Relaxed crystal structures

Tl3PbCl5 (P41), relaxed in r2SCAN+rVV10:
{"group": "P4_1", "cell": {"a": 8.372, "c": 14.655}, "sites": [["Tl", "4a", -0.0007, 0.182, 0], ["Tl", "4a", 0.1244, 0.3193, 0.5804], ["Tl", "4a", 0.1834, 0.3679, 0.2693], ["Pb", "4a", 0.2975, 0.5024, 0.8446], ["Cl", "4a", 0.0155, 0.3348, 0.7988], ["Cl", "4a", 0.0384, 0.8056, 0.9017], ["Cl", "4a", 0.1762, 0.6515, 0.6716], ["Cl", "4a", 0.1914, 0.4847, 0.0526], ["Cl", "4a", 0.3664, 0.5182, 0.4554]]}

Tl3PbBr5 (P41), relaxed in r2SCAN+rVV10:
{"group": "P4_1", "cell": {"a": 8.702, "c": 15.297}, "sites": [["Tl", "4a", -0.0038, 0.1847, 0], ["Tl", "4a", 0.1215, 0.3127, 0.5833], ["Tl", "4a", 0.1804, 0.361, 0.2652], ["Pb", "4a", 0.3025, 0.4941, 0.8457], ["Br", "4a", 0.011, 0.3336, 0.7996], ["Br", "4a", 0.0237, 0.8227, 0.9032], ["Br", "4a", 0.1738, 0.6519, 0.6726], ["Br", "4a", 0.1918, 0.4906, 0.0521], ["Br", "4a", 0.3605, 0.514, 0.4547]]}

Tl3SrBr5 (P41), relaxed in r2SCAN+rVV10:
{"group": "P4_1", "cell": {"a": 8.749, "c": 15.269}, "sites": [["Tl", "4a", 0.0015, 0.1746, 0], ["Tl", "4a", 0.1334, 0.3265, 0.5837], ["Tl", "4a", 0.1838, 0.3752, 0.2744], ["Sr", "4a", 0.2922, 0.5104, 0.8521], ["Br", "4a", 0.0044, 0.3268, 0.7987], ["Br", "4a", 0.0465, 0.7895, 0.9033], ["Br", "4a", 0.1671, 0.6548, 0.6699], ["Br", "4a", 0.195, 0.4804, 0.0519], ["Br", "4a", 0.3742, 0.512, 0.4524]]}

Tl3ZnBr5 (I4/mcm), relaxed in r2SCAN+rVV10:
{"group": "I4/mcm", "cell": {"a": 8.546, "c": 15.134}, "sites": [["Tl", "4a", 0, 0, 0.25], ["Tl", "8h", 0.651, 0.151, 0], ["Zn", "4b", 0, 0.5, 0.25], ["Br", "4c", 0, 0, 0], ["Br", "16l", 0.1572, 0.6572, 0.1528]]}

Tl3SrBr5 (P212121), relaxed in r2SCAN+rVV10:
{"group": "P2_12_12_1", "cell": {"a": 8.442, "b": 9.087, "c": 15.288}, "sites": [["Tl", "4a", 0.2193, 0.2006, 0.9472], ["Tl", "4a", 0.4278, 0.3344, 0.5178], ["Tl", "4a", 0.4388, 0.4076, 0.2143], ["Sr", "4a", 0.569, 0.4661, 0.7916], ["Br", "4a", 0.2737, 0.2814, 0.7205], ["Br", "4a", 0.2285, 0.8438, 0.8526], ["Br", "4a", 0.4184, 0.643, 0.6357], ["Br", "4a", 0.4145, 0.5011, -0.0294], ["Br", "4a", 0.5995, 0.5652, 0.3883]]}

Tl3CaBr5 (Pnma), no spin, relaxed in r2SCAN+rVV10:
{"group": "Pnma", "cell": {"a": 16.451, "b": 8.213, "c": 9.312}, "sites": [["Tl", "4c", 0.9361, 0.25, 0.9492], ["Tl", "4c", 0.2963, 0.25, 0.1942], ["Tl", "4c", 0.0522, 0.25, 0.4324], ["Ca", "4c", 0.679, 0.25, 0.6706], ["Br", "8d", 0.4444, -0.0209, 0.2492], ["Br", "8d", 0.2086, 0.505, 0.4109], ["Br", "4c", 0.1057, 0.25, 0.0985]]}

Tl3ZnBr5 (Pnma), no spin, relaxed in r2SCAN+rVV10:
{"group": "Pnma", "cell": {"a": 12.796, "b": 10.164, "c": 8.888}, "sites": [["Tl", "4c", 0.0063, 0.25, 0.1046], ["Tl", "8d", 0.1809, 0.0275, 0.5604], ["Zn", "4c", 0.3879, 0.25, 0.8065], ["Br", "4c", 0.2654, 0.25, 0.329], ["Br", "8d", 0.4291, 0.0504, 0.6783], ["Br", "4c", 0.2018, 0.25, 0.8456], ["Br", "4c", 0.4934, 0.25, 0.0284]]}

Tl3ZnBr5 (Pnma), relaxed in r2SCAN+rVV10:
{"group": "Pnma", "cell": {"a": 12.798, "b": 10.163, "c": 8.887}, "sites": [["Tl", "4c", 0.0063, 0.25, 0.1044], ["Tl", "8d", 0.1809, 0.0275, 0.5607], ["Zn", "4c", 0.3879, 0.25, 0.8066], ["Br", "4c", 0.2655, 0.25, 0.3293], ["Br", "8d", 0.4291, 0.0504, 0.6784], ["Br", "4c", 0.2018, 0.25, 0.8457], ["Br", "4c", 0.4934, 0.25, 0.0285]]}

Tl3BaBr5 (P212121), relaxed in r2SCAN+rVV10:
{"group": "P2_12_12_1", "cell": {"a": 8.727, "b": 8.866, "c": 15.652}, "sites": [["Tl", "4a", 0.2407, 0.198, 0.9511], ["Tl", "4a", 0.3911, 0.3369, 0.5179], ["Tl", "4a", 0.4329, 0.3691, 0.2101], ["Ba", "4a", 0.5501, 0.5128, 0.8039], ["Br", "4a", 0.2561, 0.3172, 0.7387], ["Br", "4a", 0.2875, 0.8097, 0.8453], ["Br", "4a", 0.4152, 0.6593, 0.6254], ["Br", "4a", 0.4346, 0.5011, 0.0013], ["Br", "4a", 0.6002, 0.5278, 0.3911]]}
